Relaxed structures from a DFT study of Zr(NEtMe)4 adsorbed on a free sheet of graphene

They can include metastable forms and reference structures, such as a clean host or a free molecule. Learned potentials proposed many of the starting structures, and made any amorphous part.

A slab (C62H32N4Zr), relaxed in r2SCAN+rVV10 with the first atom held:
99
Lattice="12.2736 0 0 -6.1368 10.6293 0 0 0 24" pbc="T T F"
C 0 0 5.001
C 2.455 0 5.017
C 4.91 0 5.027
C 7.365 0 5.018
C 9.819 0 5.005
C 0 1.417 4.976
C 2.455 1.417 4.998
C 4.91 1.417 5.014
C 7.365 1.417 5.006
C 9.819 1.417 4.991
C -1.227 2.126 4.975
C 1.227 2.126 4.974
C 3.682 2.126 5.001
C 6.137 2.126 5.005
C 8.592 2.126 4.995
C -1.227 3.543 4.983
C 1.227 3.543 4.964
C 3.682 3.543 4.99
C 6.137 3.543 4.997
C 8.592 3.543 4.994
C -2.455 4.251 4.998
C 0 4.251 4.976
C 2.455 4.251 4.976
C 4.909 4.251 4.997
C 7.364 4.251 4.995
C -2.455 5.668 5.011
C 0 5.668 4.999
C 2.455 5.668 4.99
C 4.91 5.669 5.003
C 7.364 5.669 5.002
C -3.682 6.377 5.013
C -1.227 6.377 5.018
C 1.227 6.377 5.003
C 3.682 6.377 5.005
C 6.137 6.377 5.009
C -3.682 7.794 5.025
C -1.227 7.794 5.031
C 1.228 7.794 5.021
C 3.682 7.795 5.015
C 6.137 7.795 5.017
C -4.909 8.503 5.022
C -2.455 8.503 5.032
C 0 8.503 5.03
C 2.455 8.503 5.02
C 4.909 8.503 5.017
C -4.909 9.921 5.016
C -2.454 9.92 5.029
C 0 9.92 5.029
C 2.455 9.92 5.017
C 4.909 9.921 5.008
H 7.426 2.805 7.501
H 1.322 4.907 7.457
H 8.306 5.035 7.543
H -0.831 1.703 7.59
H 8.953 0.851 7.785
H 1.005 3.212 7.783
H 11.232 0.001 7.993
H 0.573 0.747 8.057
H 7.317 0.48 8.343
C -0.492 0.913 8.278
C 1.156 4.183 8.27
H -0.176 6.565 8.354
C 8.2 1.092 8.539
C 7.845 2.566 8.491
H 3.288 3.869 8.495
C 8.606 4.826 8.58
N 8.968 3.434 8.771
H -2.826 5.491 8.804
N -0.051 4.546 8.992
C 2.421 4.099 9.122
H 7.029 2.771 9.209
H 7.767 5.125 9.229
C -0.115 5.965 9.277
H 8.602 0.81 9.516
N 11.52 1.299 9.648
H 2.626 5.039 9.637
Zr -1.475 3.215 9.717
H 0.759 6.326 9.841
H -4.865 9.975 9.786
H 2.325 3.312 9.873
H -0.993 6.201 9.886
H 4.977 10.003 10.366
C 11.742 0.245 10.615
C -5.214 10.421 10.719
H 1.573 0.638 10.952
H 8.222 3.662 11.312
H -5.101 9.672 11.505
H 11.402 0.606 11.591
H 0.696 4.416 11.587
N -1.981 3.675 11.673
H 0.565 2.697 11.978
C 8.925 3.85 12.125
C 0.398 3.709 12.363
H 8.747 4.87 12.499
C -1.053 3.907 12.764
H 8.683 3.162 12.948
H 1.058 3.848 13.22
H -1.184 4.928 13.162
H -1.296 3.23 13.6

A slab (C62H32N4Zr), relaxed in r2SCAN+rVV10 with the first atom held:
99
Lattice="12.2736 0 0 -6.1368 10.6293 0 0 0 24" pbc="T T F"
C 0 0 5.001
C 2.455 0 4.98
C 4.91 0 4.98
C 7.364 0 5.004
C 9.819 0 5.01
C 0 1.417 5.005
C 2.455 1.417 4.989
C 4.91 1.417 4.991
C 7.364 1.417 5.002
C 9.819 1.417 5.006
C -1.227 2.126 5.011
C 1.227 2.126 5.005
C 3.682 2.126 4.997
C 6.137 2.126 5.003
C 8.592 2.126 5.005
C -1.227 3.543 5.018
C 1.228 3.543 5.019
C 3.682 3.543 5.019
C 6.137 3.543 5.017
C 8.592 3.543 5.015
C -2.454 4.252 5.02
C 0 4.252 5.021
C 2.455 4.252 5.026
C 4.91 4.252 5.026
C 7.364 4.252 5.022
C -2.454 5.669 5.02
C 0 5.669 5.018
C 2.455 5.669 5.031
C 4.91 5.669 5.036
C 7.365 5.669 5.03
C -3.682 6.378 5.023
C -1.227 6.378 5.013
C 1.227 6.378 5.022
C 3.682 6.378 5.035
C 6.137 6.378 5.034
C -3.682 7.795 5.011
C -1.227 7.795 5.003
C 1.228 7.795 5.015
C 3.682 7.795 5.03
C 6.137 7.795 5.026
C -4.909 8.503 5.012
C -2.455 8.504 4.996
C 0 8.504 5.002
C 2.455 8.504 5.021
C 4.909 8.503 5.024
C -4.909 9.921 4.996
C -2.455 9.921 4.977
C 0 9.921 4.996
C 2.455 9.921 5.013
C 4.91 9.921 5.012
H 3.461 0.72 7.49
H 7.41 2.673 7.482
H 8.747 0.719 7.617
H 0.119 7.384 7.59
H -1.461 10.103 7.798
H 4.965 2.568 7.992
H -0.795 5.971 8.147
H -3.161 9.737 8.063
C -2.406 10.53 8.175
H 5.631 4.177 8.312
C 7.064 2.58 8.523
C -0.088 6.747 8.452
C 5.654 3.132 8.628
C 8.506 0.686 8.69
H 0.842 6.254 8.739
N 7.177 1.203 8.957
H 2.458 10.272 9.006
H 1.12 0.042 9.139
H 7.75 3.215 9.114
H 9.284 1.265 9.213
H -1.636 7.981 9.287
H 2.616 2.026 9.38
N 3.891 0.369 9.534
C -0.662 7.584 9.593
H 5.277 3.085 9.655
H 2.132 7.822 9.944
C 2.776 1.145 10.028
N 0.181 8.694 9.993
Zr 5.843 0.075 10.08
C 1.466 0.366 10.123
H -0.854 6.927 10.46
H 0.681 0.987 10.559
C 1.412 8.281 10.635
H -4.546 10.107 10.747
H 3.045 1.528 11.017
H 1.914 9.144 11.09
H 7.225 2.485 11.405
H 1.224 7.558 11.445
N 6.056 0.841 11.994
H -2.282 9.858 12.227
C 6.811 2.037 12.311
H -0.854 8.841 12.467
H 6.183 2.792 12.808
C -1.46 9.632 12.915
H 7.65 1.822 12.99
C 5.508 0.243 13.197
H 4.885 0.986 13.723
H -1.896 9.244 13.837
H 0.184 10.616 13.899

A slab (C62H32N4Zr), relaxed in r2SCAN+rVV10 with the first atom held:
99
Lattice="12.2736 0 0 -6.1368 10.6293 0 0 0 24" pbc="T T F"
C 0 0 5.001
C 2.455 0 5.011
C 4.91 0 5.007
C 7.365 0 4.991
C 9.819 0 4.992
C 0 1.417 4.999
C 2.455 1.417 5.007
C 4.91 1.417 5.013
C 7.365 1.417 5.008
C 9.819 1.417 5
C -1.227 2.126 5.002
C 1.227 2.126 5.001
C 3.682 2.126 5.01
C 6.137 2.126 5.016
C 8.592 2.126 5.009
C -1.227 3.543 5.008
C 1.228 3.543 4.991
C 3.682 3.543 4.999
C 6.137 3.543 5.021
C 8.592 3.543 5.022
C -2.455 4.252 5.019
C 0 4.252 4.996
C 2.455 4.252 4.98
C 4.909 4.252 5.008
C 7.364 4.252 5.026
C -2.455 5.669 5.02
C 0 5.669 4.988
C 2.455 5.669 4.961
C 4.909 5.669 5.001
C 7.364 5.669 5.027
C -3.682 6.378 5.026
C -1.227 6.378 5.004
C 1.228 6.377 4.965
C 3.682 6.378 4.974
C 6.136 6.378 5.017
C -3.682 7.795 5.02
C -1.227 7.795 4.999
C 1.228 7.795 4.964
C 3.682 7.794 4.981
C 6.137 7.795 5.012
C -4.909 8.504 5.015
C -2.454 8.504 5.013
C 0 8.503 4.981
C 2.455 8.503 4.969
C 4.909 8.504 4.999
C -4.909 9.921 5.007
C -2.454 9.921 5.012
C 0.001 9.921 4.991
C 2.455 9.921 4.983
C 4.91 9.92 4.996
H 11.049 0.731 7.478
H 3.402 5.175 7.559
H 1.72 8.713 7.577
H 6.246 9.369 7.604
H 2.169 6.416 7.708
H 8.573 0.598 7.806
H 0.417 9.843 7.941
H 0.144 8.091 8.067
H 9.208 2.184 8.262
H 1.281 4.191 8.341
C 2.801 5.737 8.293
C 0.874 8.892 8.257
C 10.626 0.575 8.483
C 9.212 1.123 8.52
H 5.469 5.445 8.74
C 5.92 9.301 8.652
N 4.57 9.803 8.835
H 5.994 8.247 8.94
C 1.893 4.765 9.043
N 3.687 6.521 9.135
H 11.266 1.167 9.163
H -5.624 9.861 9.259
H 8.767 1.011 9.512
H 2.468 4.054 9.64
C 4.838 5.767 9.585
N 1.336 8.947 9.627
H 1.225 5.311 9.714
H -1.443 8.487 9.746
Zr 3.323 8.458 9.795
H 4.564 4.861 10.147
H 5.46 6.371 10.253
H 0.017 10.443 10.268
C 0.342 9.431 10.563
C -0.89 8.537 10.686
H -0.604 7.52 10.963
H -1.569 8.924 11.448
H 5.195 10.314 11.402
H 0.82 9.531 11.543
H 2.935 6.076 11.715
N 3.928 8.678 11.762
H 1.613 7.223 11.962
C 4.878 9.671 12.224
C 2.493 6.773 12.431
H 5.776 9.205 12.658
C 3.491 7.836 12.859
H 4.441 10.312 13.006
H 2.148 6.199 13.291
H 4.361 7.347 13.33
H 3.04 8.462 13.647

The free adsorbate (C12H32N4Zr), relaxed in r2SCAN+rVV10:
49
C12H32N4Zr
Zr -0.352 0.251 -0.153
C 3.509 1.315 -0.834
C 2.211 1.368 -1.638
N 1.025 1.624 -0.842
C 0.911 2.999 -0.399
H 3.693 2.25 -0.302
H 3.465 0.508 -0.1
H 4.363 1.135 -1.491
H 2.086 0.411 -2.156
H 2.3 2.134 -2.425
H -0.001 3.135 0.192
H 1.749 3.322 0.235
H 0.857 3.695 -1.25
C 2.028 -3.247 0.667
C 0.591 -2.739 0.573
N 0.407 -1.649 -0.362
C 0.597 -2.027 -1.748
H 2.704 -2.434 0.939
H 2.367 -3.664 -0.282
H 2.11 -4.031 1.422
H -0.069 -3.581 0.3
H 0.261 -2.4 1.561
H 1.644 -2.239 -2.003
H 0.267 -1.217 -2.414
H 0.002 -2.915 -2.015
C 1.461 0.508 2.495
C 0.013 0.676 2.926
N -0.915 0.604 1.814
C -2.274 0.838 2.259
H 1.771 1.311 1.825
H 1.615 -0.444 1.975
H 2.125 0.516 3.361
H -0.239 -0.097 3.673
H -0.097 1.641 3.448
H -2.969 0.798 1.419
H -2.381 1.825 2.735
H -2.592 0.09 3.002
C -3 -1.689 -0.58
C -3.212 -0.394 -1.345
N -2.089 0.517 -1.251
C -2.334 1.722 -2.019
H -3.896 -2.31 -0.628
H -2.787 -1.498 0.477
H -2.167 -2.261 -0.991
H -4.121 0.106 -0.967
H -3.424 -0.629 -2.402
H -3.235 2.249 -1.669
H -2.486 1.502 -3.087
H -1.49 2.41 -1.943
